Relaxed structures from a DFT study of an adlayer of Me-amd on Si-terminated NiSi2(111)

They can include metastable forms and reference structures, such as a clean host or a free molecule. Learned potentials proposed many of the starting structures, and made any amorphous part.

A slab (C4H9N2Ni36Si72), relaxed in rev-vdW-DF2 with the first 54 atoms held:
123
Lattice="11.5344 0 0 -5.7672 9.9891 0 0 0 30" pbc="T T F"
Si 0 2.22 6
Si 3.845 2.22 6
Si 7.69 2.22 6
Si -1.922 5.55 6
Si 1.922 5.55 6
Si 5.767 5.55 6
Si -3.845 8.879 6
Si 0 8.879 6
Si 3.845 8.879 6
Ni 1.922 1.11 6.785
Ni 5.767 1.11 6.785
Ni 9.612 1.11 6.785
Ni 0 4.44 6.785
Ni 3.845 4.44 6.785
Ni 7.69 4.44 6.785
Ni -1.922 7.769 6.785
Ni 1.922 7.769 6.785
Ni 5.767 7.769 6.785
Si 0 0 7.57
Si 3.845 0 7.57
Si 7.69 0 7.57
Si -1.922 3.33 7.57
Si 1.922 3.33 7.57
Si 5.767 3.33 7.57
Si -3.845 6.659 7.57
Si 0 6.659 7.57
Si 3.845 6.659 7.57
Si 1.922 1.11 9.139
Si 5.767 1.11 9.139
Si 9.612 1.11 9.139
Si 0 4.44 9.139
Si 3.845 4.44 9.139
Si 7.69 4.44 9.139
Si -1.922 7.769 9.139
Si 1.922 7.769 9.139
Si 5.767 7.769 9.139
Ni 0 0 9.924
Ni 3.845 0 9.924
Ni 7.69 0 9.924
Ni -1.922 3.33 9.924
Ni 1.922 3.33 9.924
Ni 5.767 3.33 9.924
Ni -3.845 6.659 9.924
Ni 0 6.659 9.924
Ni 3.845 6.659 9.924
Si 0 2.22 10.709
Si 3.845 2.22 10.709
Si 7.69 2.22 10.709
Si -1.922 5.55 10.709
Si 1.922 5.55 10.709
Si 5.767 5.55 10.709
Si -3.845 8.879 10.709
Si 0 8.879 10.709
Si 3.845 8.879 10.709
Si -1.893 3.313 12.279
Si 1.953 3.302 12.276
Si 5.81 3.305 12.272
Si 0.028 6.643 12.272
Si 3.884 6.647 12.276
Si -3.807 6.659 12.27
Si -5.741 9.974 12.275
Si -1.903 9.956 12.27
Si 1.951 9.972 12.279
Ni 3.882 2.171 13.034
Ni 5.828 5.541 13.034
Ni 0.033 2.199 13.062
Ni 7.728 2.198 13.073
Ni -1.889 5.541 13.064
Ni 1.952 5.533 13.054
Ni -3.831 8.871 13.106
Ni 0.024 8.855 13.063
Ni 3.879 8.861 13.062
Si 3.897 4.409 13.738
Si 0.028 4.418 13.835
Si 1.956 7.756 13.835
Si 1.956 1.108 13.897
Si 5.805 1.081 13.852
Si 9.654 1.086 13.867
Si 7.734 4.421 13.852
Si 5.785 7.741 13.897
Si -1.902 7.757 13.867
Si 3.925 2.153 15.417
Si -1.863 5.542 15.447
Si 1.979 5.517 15.422
Si 5.865 5.513 15.417
Si 0.036 8.832 15.447
Si 0.035 2.194 15.462
Si 7.741 2.19 15.46
Si -3.849 8.881 15.495
Si 3.884 8.862 15.462
Ni 3.968 4.369 15.971
Ni 0.063 4.423 16.132
Ni 1.968 7.723 16.132
Ni 5.832 1.052 16.166
Ni 9.658 1.083 16.176
Ni 1.966 1.151 16.226
Ni 7.773 4.412 16.166
Ni 5.753 7.711 16.226
Ni -1.917 7.766 16.177
Si 3.88 0.003 16.895
Si -1.846 3.314 16.893
Si 5.816 3.301 16.882
Si 2.079 3.465 16.91
Si 3.806 6.456 16.91
Si 0.03 6.642 16.901
Si 7.704 6.627 16.895
Si 1.974 9.931 16.893
Si -5.724 9.964 16.938
N 2.221 3.989 18.697
N 3.422 6.071 18.697
H 0.791 2.472 18.908
H 4.017 8.069 18.908
C 2.895 4.988 19.307
C 1.49 3.029 19.549
C 3.886 7.185 19.548
H 2.162 2.292 20.017
H 4.861 6.973 20.017
H 0.901 3.546 20.318
H 3.144 7.435 20.318
C 3.048 4.9 20.806
H 3.083 3.857 21.135
H 3.968 5.391 21.135
H 2.204 5.387 21.324

A slab (C4H9N2Ni36Si72), relaxed in rev-vdW-DF2 with the first 54 atoms held:
123
Lattice="11.5344 0 0 -5.7672 9.9891 0 0 0 30" pbc="T T F"
Si 0 2.22 6
Si 3.845 2.22 6
Si 7.69 2.22 6
Si -1.922 5.55 6
Si 1.922 5.55 6
Si 5.767 5.55 6
Si -3.845 8.879 6
Si 0 8.879 6
Si 3.845 8.879 6
Ni 1.922 1.11 6.785
Ni 5.767 1.11 6.785
Ni 9.612 1.11 6.785
Ni 0 4.44 6.785
Ni 3.845 4.44 6.785
Ni 7.69 4.44 6.785
Ni -1.922 7.769 6.785
Ni 1.922 7.769 6.785
Ni 5.767 7.769 6.785
Si 0 0 7.57
Si 3.845 0 7.57
Si 7.69 0 7.57
Si -1.922 3.33 7.57
Si 1.922 3.33 7.57
Si 5.767 3.33 7.57
Si -3.845 6.659 7.57
Si 0 6.659 7.57
Si 3.845 6.659 7.57
Si 1.922 1.11 9.139
Si 5.767 1.11 9.139
Si 9.612 1.11 9.139
Si 0 4.44 9.139
Si 3.845 4.44 9.139
Si 7.69 4.44 9.139
Si -1.922 7.769 9.139
Si 1.922 7.769 9.139
Si 5.767 7.769 9.139
Ni 0 0 9.924
Ni 3.845 0 9.924
Ni 7.69 0 9.924
Ni -1.922 3.33 9.924
Ni 1.922 3.33 9.924
Ni 5.767 3.33 9.924
Ni -3.845 6.659 9.924
Ni 0 6.659 9.924
Ni 3.845 6.659 9.924
Si 0 2.22 10.709
Si 3.845 2.22 10.709
Si 7.69 2.22 10.709
Si -1.922 5.55 10.709
Si 1.922 5.55 10.709
Si 5.767 5.55 10.709
Si -3.845 8.879 10.709
Si 0 8.879 10.709
Si 3.845 8.879 10.709
Si -1.898 3.304 12.273
Si 1.957 3.301 12.276
Si 5.804 3.314 12.279
Si 0.026 6.647 12.275
Si 3.882 6.642 12.272
Si -3.818 6.659 12.27
Si -5.721 9.954 12.271
Si -1.881 9.975 12.275
Si 1.959 9.97 12.279
Ni 0.032 2.169 13.034
Ni -1.914 5.54 13.034
Ni 3.883 2.201 13.061
Ni 7.722 2.197 13.072
Ni 1.962 5.533 13.054
Ni 5.805 5.541 13.064
Ni -3.785 8.872 13.105
Ni 0.037 8.86 13.064
Ni 3.891 8.853 13.065
Si 0.021 4.409 13.736
Si 3.89 4.418 13.834
Si 1.964 7.754 13.839
Si 1.967 1.108 13.896
Si 5.801 1.086 13.864
Si 9.649 1.08 13.854
Si 7.721 4.421 13.853
Si -1.863 7.74 13.898
Si 5.822 7.757 13.867
Si 0.03 2.151 15.418
Si -1.911 5.514 15.418
Si 1.976 5.515 15.421
Si 5.818 5.54 15.448
Si 3.916 8.829 15.45
Si 3.92 2.193 15.46
Si 7.751 2.19 15.46
Si -3.735 8.88 15.496
Si 0.071 8.86 15.462
Ni -0.014 4.367 15.968
Ni 3.891 4.421 16.13
Ni 1.985 7.718 16.137
Ni 9.658 1.049 16.168
Ni 5.833 1.082 16.172
Ni 1.991 1.15 16.227
Ni 7.718 4.412 16.166
Ni -1.798 7.713 16.226
Ni 5.871 7.763 16.179
Si 0.073 0.002 16.897
Si -1.862 3.301 16.885
Si 5.799 3.312 16.892
Si 1.876 3.462 16.909
Si 0.146 6.455 16.91
Si -3.75 6.626 16.898
Si 3.922 6.638 16.901
Si 1.977 9.929 16.895
Si -1.855 9.964 16.935
N 1.715 3.982 18.696
N 0.501 6.056 18.699
H 3.168 2.488 18.919
H -0.105 8.048 18.926
C 1.022 4.968 19.305
C 2.443 3.022 19.551
C 0.01 7.154 19.556
H 1.775 2.265 19.993
H -0.976 6.933 19.994
H 3.004 3.538 20.342
H 0.731 7.393 20.351
C 0.835 4.856 20.799
H 0.803 3.808 21.112
H -0.1 5.332 21.111
H 1.659 5.345 21.345

A slab (C8H18N4Ni36Si72), relaxed in rev-vdW-DF2 with the first 54 atoms held:
138
Lattice="11.5344 0 0 -5.7672 9.9891 0 0 0 30" pbc="T T F"
Si 0 2.22 6
Si 3.845 2.22 6
Si 7.69 2.22 6
Si -1.922 5.55 6
Si 1.922 5.55 6
Si 5.767 5.55 6
Si -3.845 8.879 6
Si 0 8.879 6
Si 3.845 8.879 6
Ni 1.922 1.11 6.785
Ni 5.767 1.11 6.785
Ni 9.612 1.11 6.785
Ni 0 4.44 6.785
Ni 3.845 4.44 6.785
Ni 7.69 4.44 6.785
Ni -1.922 7.769 6.785
Ni 1.922 7.769 6.785
Ni 5.767 7.769 6.785
Si 0 0 7.57
Si 3.845 0 7.57
Si 7.69 0 7.57
Si -1.922 3.33 7.57
Si 1.922 3.33 7.57
Si 5.767 3.33 7.57
Si -3.845 6.659 7.57
Si 0 6.659 7.57
Si 3.845 6.659 7.57
Si 1.922 1.11 9.139
Si 5.767 1.11 9.139
Si 9.612 1.11 9.139
Si 0 4.44 9.139
Si 3.845 4.44 9.139
Si 7.69 4.44 9.139
Si -1.922 7.769 9.139
Si 1.922 7.769 9.139
Si 5.767 7.769 9.139
Ni 0 0 9.924
Ni 3.845 0 9.924
Ni 7.69 0 9.924
Ni -1.922 3.33 9.924
Ni 1.922 3.33 9.924
Ni 5.767 3.33 9.924
Ni -3.845 6.659 9.924
Ni 0 6.659 9.924
Ni 3.845 6.659 9.924
Si 0 2.22 10.709
Si 3.845 2.22 10.709
Si 7.69 2.22 10.709
Si -1.922 5.55 10.709
Si 1.922 5.55 10.709
Si 5.767 5.55 10.709
Si -3.845 8.879 10.709
Si 0 8.879 10.709
Si 3.845 8.879 10.709
Si 0.036 0.007 12.274
Si -1.903 3.317 12.281
Si 1.938 3.285 12.277
Si 5.801 3.308 12.281
Si 0.027 6.631 12.278
Si 3.892 6.646 12.278
Si -3.813 6.663 12.279
Si -1.902 9.956 12.272
Si 1.958 9.978 12.284
Ni 3.868 2.168 13.037
Ni 1.957 5.5 13.014
Ni 5.823 5.542 13.047
Ni 3.909 8.882 13.025
Ni 0.007 2.215 13.105
Ni 7.722 2.201 13.07
Ni -1.896 5.539 13.06
Ni -3.829 8.884 13.104
Ni 0.024 8.851 13.052
Si 3.893 4.402 13.746
Si 1.98 7.744 13.744
Si 5.799 1.085 13.838
Si 1.935 1.117 13.915
Si 9.63 1.083 13.915
Si 0.022 4.44 13.885
Si 7.735 4.42 13.868
Si 5.794 7.749 13.894
Si -1.906 7.755 13.853
Si 3.905 2.135 15.428
Si 2.002 5.475 15.386
Si 5.856 5.516 15.442
Si 0.045 8.83 15.424
Si 3.915 8.856 15.43
Si -0.027 2.221 15.517
Si 7.723 2.206 15.477
Si -1.886 5.548 15.467
Si -3.838 8.901 15.502
Ni 3.966 4.347 15.985
Ni 2.034 7.675 15.974
Ni 5.825 1.033 16.138
Ni 9.578 1.05 16.249
Ni 1.915 1.171 16.244
Ni 7.76 4.419 16.183
Ni 0.048 4.494 16.201
Ni 5.78 7.72 16.227
Ni -1.9 7.78 16.152
Si 3.86 0.018 16.927
Si 5.812 3.271 16.897
Si 2.052 3.486 16.937
Si 3.807 6.47 16.895
Si -3.801 6.644 16.912
Si 0.142 6.802 16.923
Si 1.876 9.752 16.931
Si -1.861 3.319 16.958
Si 5.77 9.964 16.95
N 2.269 4.006 18.737
N 3.531 6.043 18.716
N 0.228 7.339 18.721
N 1.456 9.407 18.732
H 7.914 1.388 18.898
H -1.15 5.769 18.881
H 0.775 2.568 19.012
H 4.241 7.996 18.966
C 3.034 4.947 19.328
C 0.856 8.363 19.34
C 7.656 0.553 19.567
C 1.582 3.029 19.601
C -0.56 6.411 19.552
C 4.168 7.071 19.558
H 2.251 2.217 19.933
H 5.196 6.797 19.85
H 8.56 0.32 20.156
H 6.851 0.893 20.236
H 0.079 5.745 20.157
H -1.26 6.949 20.208
H 1.125 3.515 20.476
H 3.573 7.281 20.46
C 3.363 4.761 20.793
C 0.842 8.362 20.852
H 4.36 5.159 21.015
H 3.354 3.7 21.062
H -0.062 8.87 21.231
H 0.835 7.343 21.251
H 1.711 8.886 21.262
H 2.645 5.281 21.45

A slab (C8H18N4Ni36Si72), relaxed in rev-vdW-DF2 with the first 54 atoms held:
138
Lattice="11.5344 0 0 -5.7672 9.9891 0 0 0 30" pbc="T T F"
Si 0 2.22 6
Si 3.845 2.22 6
Si 7.69 2.22 6
Si -1.922 5.55 6
Si 1.922 5.55 6
Si 5.767 5.55 6
Si -3.845 8.879 6
Si 0 8.879 6
Si 3.845 8.879 6
Ni 1.922 1.11 6.785
Ni 5.767 1.11 6.785
Ni 9.612 1.11 6.785
Ni 0 4.44 6.785
Ni 3.845 4.44 6.785
Ni 7.69 4.44 6.785
Ni -1.922 7.769 6.785
Ni 1.922 7.769 6.785
Ni 5.767 7.769 6.785
Si 0 0 7.57
Si 3.845 0 7.57
Si 7.69 0 7.57
Si -1.922 3.33 7.57
Si 1.922 3.33 7.57
Si 5.767 3.33 7.57
Si -3.845 6.659 7.57
Si 0 6.659 7.57
Si 3.845 6.659 7.57
Si 1.922 1.11 9.139
Si 5.767 1.11 9.139
Si 9.612 1.11 9.139
Si 0 4.44 9.139
Si 3.845 4.44 9.139
Si 7.69 4.44 9.139
Si -1.922 7.769 9.139
Si 1.922 7.769 9.139
Si 5.767 7.769 9.139
Ni 0 0 9.924
Ni 3.845 0 9.924
Ni 7.69 0 9.924
Ni -1.922 3.33 9.924
Ni 1.922 3.33 9.924
Ni 5.767 3.33 9.924
Ni -3.845 6.659 9.924
Ni 0 6.659 9.924
Ni 3.845 6.659 9.924
Si 0 2.22 10.709
Si 3.845 2.22 10.709
Si 7.69 2.22 10.709
Si -1.922 5.55 10.709
Si 1.922 5.55 10.709
Si 5.767 5.55 10.709
Si -3.845 8.879 10.709
Si 0 8.879 10.709
Si 3.845 8.879 10.709
Si 0.032 0.009 12.272
Si -1.873 3.284 12.278
Si 1.97 3.319 12.281
Si 5.797 3.306 12.281
Si -3.827 6.645 12.278
Si 0.037 6.632 12.279
Si 3.877 6.665 12.278
Si -1.895 9.978 12.284
Si 1.968 9.955 12.273
Ni 7.735 2.167 13.038
Ni -1.89 5.499 13.014
Ni 5.778 5.54 13.046
Ni -3.84 8.879 13.026
Ni 0.067 2.217 13.104
Ni 3.882 2.201 13.072
Ni 1.965 5.543 13.06
Ni 0.044 8.853 13.052
Ni 3.901 8.886 13.102
Si 7.712 4.403 13.748
Si -1.908 7.744 13.745
Si 5.81 1.085 13.84
Si 1.981 1.082 13.916
Si 9.676 1.118 13.915
Si 0.051 4.441 13.882
Si 3.871 4.421 13.868
Si 5.816 7.748 13.896
Si 1.978 7.757 13.851
Si 7.74 2.137 15.431
Si -1.89 5.477 15.386
Si 5.79 5.52 15.443
Si 0.067 8.832 15.424
Si -3.804 8.858 15.429
Si 0.138 2.22 15.516
Si 3.924 2.207 15.478
Si 1.997 5.548 15.467
Si 3.946 8.903 15.503
Ni 7.68 4.35 15.986
Ni -1.923 7.675 15.974
Ni 5.82 1.033 16.14
Ni 9.732 1.173 16.245
Ni 3.887 4.42 16.181
Ni 0.064 4.495 16.199
Ni 5.866 7.725 16.227
Ni 2.01 7.78 16.151
Ni 2.07 1.051 16.251
Si 7.784 0.018 16.929
Si 5.83 3.273 16.899
Si -1.94 3.489 16.937
Si -3.696 6.474 16.897
Si 3.911 6.645 16.912
Si -0.031 6.801 16.918
Si -1.768 9.751 16.932
Si -5.659 9.966 16.95
Si 1.971 3.32 16.958
N -2.167 4.006 18.738
N -3.431 6.042 18.718
N -0.124 7.332 18.718
N -1.355 9.4 18.733
H 3.715 1.377 18.906
H 1.254 5.761 18.875
H -0.675 2.565 19.013
H -4.149 7.992 18.968
C 8.6 4.946 19.328
C -0.753 8.354 19.338
C 0.666 6.404 19.547
C 3.977 0.543 19.572
C -1.482 3.027 19.602
C -4.071 7.068 19.561
H 9.382 2.216 19.931
H 6.437 6.79 19.854
H 3.075 0.305 20.162
H 4.782 0.883 20.24
H 0.029 5.738 20.154
H 1.368 6.942 20.201
H -1.025 3.511 20.478
H -3.475 7.281 20.461
C 8.272 4.76 20.794
C -0.735 8.352 20.851
H 7.275 5.156 21.016
H 8.283 3.699 21.063
H -0.729 7.332 21.248
H 0.17 8.858 21.228
H -1.603 8.876 21.264
H -2.543 5.279 21.45

A slab (C8H18N4Ni36Si72), relaxed in rev-vdW-DF2 with the first 54 atoms held:
138
Lattice="11.5344 0 0 -5.7672 9.9891 0 0 0 30" pbc="T T F"
Si 0 2.22 6
Si 3.845 2.22 6
Si 7.69 2.22 6
Si -1.922 5.55 6
Si 1.922 5.55 6
Si 5.767 5.55 6
Si -3.845 8.879 6
Si 0 8.879 6
Si 3.845 8.879 6
Ni 1.922 1.11 6.785
Ni 5.767 1.11 6.785
Ni 9.612 1.11 6.785
Ni 0 4.44 6.785
Ni 3.845 4.44 6.785
Ni 7.69 4.44 6.785
Ni -1.922 7.769 6.785
Ni 1.922 7.769 6.785
Ni 5.767 7.769 6.785
Si 0 0 7.57
Si 3.845 0 7.57
Si 7.69 0 7.57
Si -1.922 3.33 7.57
Si 1.922 3.33 7.57
Si 5.767 3.33 7.57
Si -3.845 6.659 7.57
Si 0 6.659 7.57
Si 3.845 6.659 7.57
Si 1.922 1.11 9.139
Si 5.767 1.11 9.139
Si 9.612 1.11 9.139
Si 0 4.44 9.139
Si 3.845 4.44 9.139
Si 7.69 4.44 9.139
Si -1.922 7.769 9.139
Si 1.922 7.769 9.139
Si 5.767 7.769 9.139
Ni 0 0 9.924
Ni 3.845 0 9.924
Ni 7.69 0 9.924
Ni -1.922 3.33 9.924
Ni 1.922 3.33 9.924
Ni 5.767 3.33 9.924
Ni -3.845 6.659 9.924
Ni 0 6.659 9.924
Ni 3.845 6.659 9.924
Si 0 2.22 10.709
Si 3.845 2.22 10.709
Si 7.69 2.22 10.709
Si -1.922 5.55 10.709
Si 1.922 5.55 10.709
Si 5.767 5.55 10.709
Si -3.845 8.879 10.709
Si 0 8.879 10.709
Si 3.845 8.879 10.709
Si 3.892 0.008 12.277
Si 1.943 3.319 12.281
Si 5.779 3.295 12.274
Si 9.625 3.3 12.279
Si -3.81 6.625 12.278
Si 0.037 6.641 12.281
Si 3.873 6.634 12.284
Si -5.73 9.98 12.278
Si 1.961 9.988 12.272
Ni -1.888 5.505 13.047
Ni 5.798 5.493 13.025
Ni -3.784 8.874 13.013
Ni 0.057 8.884 13.037
Ni 0.022 2.203 13.06
Ni 3.853 2.216 13.105
Ni 7.694 2.204 13.104
Ni 1.955 5.531 13.07
Ni 3.881 8.872 13.052
Si -1.866 7.747 13.745
Si 5.819 7.732 13.744
Si 1.961 7.754 13.839
Si 1.933 1.09 13.884
Si 5.768 1.096 13.915
Si 9.632 1.103 13.853
Si 0.04 4.41 13.869
Si 3.877 4.437 13.915
Si 7.721 4.426 13.894
Si -1.849 5.489 15.442
Si 5.823 5.5 15.43
Si -3.74 8.848 15.385
Si 0.104 8.87 15.429
Si 3.911 8.865 15.424
Si 0.02 2.189 15.467
Si 3.831 2.243 15.517
Si 7.675 2.204 15.502
Si 1.952 5.528 15.478
Ni -1.781 7.711 15.984
Ni 5.906 7.72 15.973
Ni 2.019 7.757 16.14
Ni 1.899 1.041 16.2
Ni 5.712 1.086 16.244
Ni 9.615 1.085 16.152
Ni 0.053 4.389 16.184
Ni 3.88 4.499 16.249
Ni 7.739 4.453 16.228
Si -1.886 3.3 16.912
Si 0.074 6.65 16.897
Si -3.7 6.787 16.895
Si 4.029 6.817 16.931
Si -1.992 9.799 16.936
Si 5.716 9.795 16.922
Si 1.916 9.967 16.928
Si 1.962 3.282 16.959
Si 5.791 3.34 16.951
N -3.459 7.238 18.717
N 4.127 7.348 18.733
N -2.331 9.352 18.735
N 5.299 9.448 18.72
H 0.193 1.441 18.882
H 2.768 5.764 18.905
H 3.919 1.38 19.01
H 6.753 5.636 18.974
C -2.757 8.216 19.327
C 4.735 8.388 19.34
C 3.939 0.449 19.597
C -0.056 0.604 19.551
C 7.519 6.165 19.561
C 3.368 6.401 19.571
H 8.278 5.415 19.842
H 4.981 0.284 19.916
H 0.847 0.386 20.147
H 4.027 5.731 20.149
H 10.667 0.934 20.217
H 2.68 6.926 20.249
H 3.298 0.593 20.48
H 7.045 6.569 20.468
C -2.418 8.022 20.788
C 4.743 8.395 20.852
H -2.257 6.959 21.004
H -1.503 8.562 21.05
H 3.858 8.927 21.242
H 5.629 8.906 21.243
H 4.723 7.38 21.259
H -3.221 8.378 21.455

A slab (C8H18N4Ni36Si72), relaxed in rev-vdW-DF2 with the first 54 atoms held:
138
Lattice="11.5344 0 0 -5.7672 9.9891 0 0 0 30" pbc="T T F"
Si 0 2.22 6
Si 3.845 2.22 6
Si 7.69 2.22 6
Si -1.922 5.55 6
Si 1.922 5.55 6
Si 5.767 5.55 6
Si -3.845 8.879 6
Si 0 8.879 6
Si 3.845 8.879 6
Ni 1.922 1.11 6.785
Ni 5.767 1.11 6.785
Ni 9.612 1.11 6.785
Ni 0 4.44 6.785
Ni 3.845 4.44 6.785
Ni 7.69 4.44 6.785
Ni -1.922 7.769 6.785
Ni 1.922 7.769 6.785
Ni 5.767 7.769 6.785
Si 0 0 7.57
Si 3.845 0 7.57
Si 7.69 0 7.57
Si -1.922 3.33 7.57
Si 1.922 3.33 7.57
Si 5.767 3.33 7.57
Si -3.845 6.659 7.57
Si 0 6.659 7.57
Si 3.845 6.659 7.57
Si 1.922 1.11 9.139
Si 5.767 1.11 9.139
Si 9.612 1.11 9.139
Si 0 4.44 9.139
Si 3.845 4.44 9.139
Si 7.69 4.44 9.139
Si -1.922 7.769 9.139
Si 1.922 7.769 9.139
Si 5.767 7.769 9.139
Ni 0 0 9.924
Ni 3.845 0 9.924
Ni 7.69 0 9.924
Ni -1.922 3.33 9.924
Ni 1.922 3.33 9.924
Ni 5.767 3.33 9.924
Ni -3.845 6.659 9.924
Ni 0 6.659 9.924
Ni 3.845 6.659 9.924
Si 0 2.22 10.709
Si 3.845 2.22 10.709
Si 7.69 2.22 10.709
Si -1.922 5.55 10.709
Si 1.922 5.55 10.709
Si 5.767 5.55 10.709
Si -3.845 8.879 10.709
Si 0 8.879 10.709
Si 3.845 8.879 10.709
Si -1.893 3.334 12.278
Si 1.956 3.333 12.276
Si 5.8 3.317 12.275
Si -3.802 6.629 12.276
Si 3.864 6.63 12.277
Si 0.033 6.651 12.28
Si -5.734 9.959 12.275
Si -1.888 9.965 12.283
Si 1.952 9.966 12.283
Ni 0.034 2.22 12.995
Ni -3.807 8.831 13.042
Ni 3.876 8.832 13.041
Ni 3.888 2.214 13.056
Ni 7.715 2.213 13.057
Ni -1.866 5.541 13.101
Ni 1.936 5.54 13.102
Ni 5.801 5.528 13.055
Ni 0.035 8.862 13.061
Si 1.946 1.088 13.739
Si 9.66 1.088 13.741
Si 3.873 4.436 13.849
Si 7.732 4.436 13.848
Si 5.802 1.085 13.857
Si 0.037 4.403 13.947
Si 5.804 7.738 13.854
Si -1.874 7.764 13.911
Si 1.95 7.763 13.908
Si 0.054 2.193 15.39
Si 3.906 2.224 15.435
Si 7.735 2.224 15.438
Si 5.821 5.509 15.442
Si -3.81 8.828 15.435
Si 3.922 8.827 15.433
Si -1.831 5.567 15.518
Si 1.937 5.567 15.515
Si 0.054 8.881 15.492
Ni 1.943 1.059 15.971
Ni 9.7 1.059 15.973
Ni 3.869 4.437 16.142
Ni 7.771 4.436 16.143
Ni 5.819 1.124 16.159
Ni 5.823 7.712 16.168
Ni -1.858 7.82 16.241
Ni 1.969 7.82 16.235
Ni 0.054 4.365 16.291
Si 0.054 -0.001 16.879
Si 3.816 0.139 16.936
Si 7.825 0.14 16.93
Si 2.05 3.133 16.94
Si 9.592 3.133 16.942
Si 5.817 3.332 16.933
Si -3.782 6.647 16.907
Si 3.887 6.647 16.907
Si 0.056 6.634 16.99
N 8.135 0.546 18.747
N 2.521 2.736 18.718
N 9.106 2.741 18.719
N 3.464 0.53 18.754
H -2.201 4.81 18.923
H 2.345 4.81 18.93
H -1.296 8.706 19.018
H 1.308 8.75 19
C 2.86 1.583 19.337
C 8.737 1.597 19.337
C -2.16 3.917 19.565
C 2.263 3.915 19.566
C -1.93 9.381 19.61
C 1.937 9.419 19.605
H -2.809 8.793 19.925
H -1.16 3.89 20.03
H 1.251 3.912 20.004
H 2.79 8.815 19.96
H 8.606 4.033 20.344
H 3.014 4.004 20.364
H -1.368 9.709 20.497
H 1.351 9.773 20.466
C 2.545 1.465 20.812
C 9.007 1.49 20.821
H 2.195 0.452 21.046
H 9.313 0.47 21.082
H 1.763 2.171 21.107
H 9.805 2.172 21.128
H 3.432 1.66 21.436
H 8.11 1.729 21.416

A slab (C12H27N6Ni36Si72), relaxed in rev-vdW-DF2 with the first 54 atoms held:
153
Lattice="11.5344 0 0 -5.7672 9.9891 0 0 0 30" pbc="T T F"
Si 0 2.22 6
Si 3.845 2.22 6
Si 7.69 2.22 6
Si -1.922 5.55 6
Si 1.922 5.55 6
Si 5.767 5.55 6
Si -3.845 8.879 6
Si 0 8.879 6
Si 3.845 8.879 6
Ni 1.922 1.11 6.785
Ni 5.767 1.11 6.785
Ni 9.612 1.11 6.785
Ni 0 4.44 6.785
Ni 3.845 4.44 6.785
Ni 7.69 4.44 6.785
Ni -1.922 7.769 6.785
Ni 1.922 7.769 6.785
Ni 5.767 7.769 6.785
Si 0 0 7.57
Si 3.845 0 7.57
Si 7.69 0 7.57
Si -1.922 3.33 7.57
Si 1.922 3.33 7.57
Si 5.767 3.33 7.57
Si -3.845 6.659 7.57
Si 0 6.659 7.57
Si 3.845 6.659 7.57
Si 1.922 1.11 9.139
Si 5.767 1.11 9.139
Si 9.612 1.11 9.139
Si 0 4.44 9.139
Si 3.845 4.44 9.139
Si 7.69 4.44 9.139
Si -1.922 7.769 9.139
Si 1.922 7.769 9.139
Si 5.767 7.769 9.139
Ni 0 0 9.924
Ni 3.845 0 9.924
Ni 7.69 0 9.924
Ni -1.922 3.33 9.924
Ni 1.922 3.33 9.924
Ni 5.767 3.33 9.924
Ni -3.845 6.659 9.924
Ni 0 6.659 9.924
Ni 3.845 6.659 9.924
Si 0 2.22 10.709
Si 3.845 2.22 10.709
Si 7.69 2.22 10.709
Si -1.922 5.55 10.709
Si 1.922 5.55 10.709
Si 5.767 5.55 10.709
Si -3.845 8.879 10.709
Si 0 8.879 10.709
Si 3.845 8.879 10.709
Si 0.058 0.011 12.282
Si 3.903 0.011 12.282
Si 7.748 0.011 12.282
Si 1.933 3.306 12.281
Si 5.777 3.306 12.281
Si 9.622 3.306 12.281
Si -3.806 6.633 12.285
Si 0.039 6.633 12.285
Si 3.884 6.633 12.285
Ni -1.886 5.507 13.039
Ni 1.959 5.507 13.039
Ni 5.803 5.507 13.039
Ni -3.771 8.885 13.02
Ni 0.074 8.885 13.02
Ni 3.918 8.885 13.02
Ni 0.005 2.216 13.101
Ni 3.85 2.216 13.101
Ni 7.695 2.216 13.101
Si -1.856 7.744 13.757
Si 1.989 7.744 13.757
Si 5.834 7.744 13.757
Si 1.927 1.105 13.898
Si 5.772 1.105 13.898
Si 9.617 1.105 13.898
Si 0.039 4.433 13.908
Si 3.884 4.433 13.908
Si 7.729 4.433 13.908
Si -3.714 8.873 15.393
Si 0.131 8.873 15.393
Si 3.975 8.873 15.393
Si -0.019 2.236 15.52
Si 3.826 2.236 15.52
Si 7.671 2.236 15.52
Si -1.865 5.512 15.452
Si 1.98 5.512 15.452
Si 5.824 5.512 15.452
Ni -1.744 7.737 15.998
Ni 2.101 7.737 15.998
Ni 5.946 7.737 15.998
Ni 1.873 1.074 16.213
Ni 5.717 1.074 16.212
Ni 9.562 1.074 16.212
Ni 0.048 4.479 16.247
Ni 3.893 4.479 16.247
Ni 7.738 4.479 16.247
Si -3.654 6.813 16.922
Si 0.191 6.813 16.922
Si 4.036 6.813 16.922
Si -1.891 3.318 16.971
Si 1.953 3.318 16.971
Si 5.798 3.318 16.971
Si -1.997 9.813 16.95
Si 1.848 9.813 16.95
Si 5.693 9.813 16.951
N -3.434 7.253 18.765
N 0.411 7.253 18.765
N 4.256 7.253 18.765
N -2.442 9.438 18.758
N 1.403 9.438 18.758
N 5.247 9.438 18.758
H -0.06 1.485 18.921
H 3.785 1.485 18.921
H 7.629 1.485 18.92
H -0.655 5.466 18.968
H 3.189 5.466 18.967
H 7.034 5.466 18.967
C -2.88 8.32 19.378
C 0.965 8.32 19.378
C 4.81 8.32 19.378
C -0.17 0.614 19.585
C 3.675 0.614 19.585
C 7.52 0.614 19.584
C -0.059 6.138 19.602
C 3.785 6.138 19.602
C 7.63 6.138 19.602
H -3.069 5.534 20
H 0.776 5.534 20
H 4.621 5.534 20
H 0.788 0.483 20.115
H 4.633 0.483 20.115
H 8.478 0.483 20.115
H 2.888 0.852 20.317
H 6.733 0.852 20.317
H 10.577 0.852 20.317
H -0.683 6.484 20.439
H 3.161 6.484 20.439
H 7.006 6.484 20.439
C -2.777 8.275 20.89
C 1.068 8.276 20.89
C 4.912 8.275 20.89
H -2.563 7.261 21.246
H 1.282 7.262 21.247
H 5.126 7.261 21.247
H -1.994 8.942 21.261
H 1.851 8.942 21.261
H 5.695 8.942 21.261
H -3.722 8.589 21.364
H 0.123 8.59 21.364
H 3.967 8.589 21.364
